Relaxed crystal structures

EuCO3 (Pnma), relaxed in r2SCAN:
{"group": "Pmcn", "cell": {"a": 5.103, "b": 8.445, "c": 5.95}, "sites": [["Eu", "4c", 0.25, 0.4158, 0.7551], ["C", "4c", 0.25, 0.7573, 0.9138], ["O", "4c", 0.25, 0.9096, 0.9046], ["O", "8d", 0.4686, 0.6807, 0.9129]]}

EuF2 (Fm-3m), relaxed in r2SCAN:
{"group": "Fm-3m", "cell": {"a": 5.807}, "sites": [["Eu", "4a", 0, 0, 0], ["F", "8c", 0.25, 0.25, 0.25]]}

EuMgF4 (Cmc21), relaxed in r2SCAN:
{"group": "Cmc2_1", "cell": {"a": 3.947, "b": 14.364, "c": 5.632}, "sites": [["Eu", "4a", 0, 0.8434, 0.45], ["Mg", "4a", 0, 0.4155, 0.003], ["F", "4a", 0, 0.298, 0.1941], ["F", "4a", 0, 0.3377, 0.72], ["F", "4a", 0, 0.4656, 0.3386], ["F", "4a", 0, 0.9162, 0.0234]]}

EuSiF6 (R-3m), relaxed in r2SCAN:
{"group": "R-3m", "cell": {"a": 6.981, "c": 6.664}, "sites": [["Eu", "3a", 0, 0, 0], ["Si", "3b", 0, 0, 0.5], ["F", "18h", 0.2206, 0.7794, 0.0162]]}

EuB2O3F2 (P31m), relaxed in r2SCAN:
{"group": "P31m", "cell": {"a": 4.46, "c": 4.582}, "sites": [["Eu", "1a", 0, 0, 0.5], ["B", "2b", "1/3", "2/3", -0.004], ["F", "2b", "1/3", "2/3", 0.3307], ["O", "3c", 0.3853, 0, -0.0897]]}

Eu3(PO4)2 (R-3m), relaxed in r2SCAN:
{"group": "R-3m", "cell": {"a": 5.385, "c": 19.795}, "sites": [["Eu", "3a", 0, 0, 0], ["Eu", "6c", 0, 0, 0.2055], ["P", "6c", 0, 0, 0.4065], ["O", "6c", 0, 0, 0.3292], ["O", "18h", 0.8439, 0.1561, 0.4333]]}

EuBeF4 (I41/a), relaxed in r2SCAN:
{"group": "I4_1/a", "origin": 2, "cell": {"a": 4.993, "c": 11.86}, "sites": [["Eu", "4b", 0, 0.25, 0.625], ["Be", "4a", 0, 0.25, 0.125], ["F", "16f", 0.104, 0.0102, 0.1967]]}

EuB2O3F2 (P321), relaxed in r2SCAN:
{"group": "P321", "cell": {"a": 4.43, "c": 4.564}, "sites": [["Eu", "1b", 0, 0, 0.5], ["B", "2d", "1/3", "2/3", 0.0668], ["F", "2d", "1/3", "2/3", 0.415], ["O", "3e", 0.3713, 0, 0]]}

EuB2O3F2 (Pmn21), relaxed in r2SCAN:
{"group": "Pmn2_1", "cell": {"a": 7.756, "b": 4.653, "c": 4.325}, "sites": [["Eu", "2a", 0, 0.0597, 0], ["B", "4b", 0.1655, 0.5547, 0.4492], ["O", "2a", 0, 0.4413, 0.5424], ["O", "4b", 0.1889, 0.5479, 0.1183], ["F", "4b", 0.1626, 0.8813, 0.5185]]}
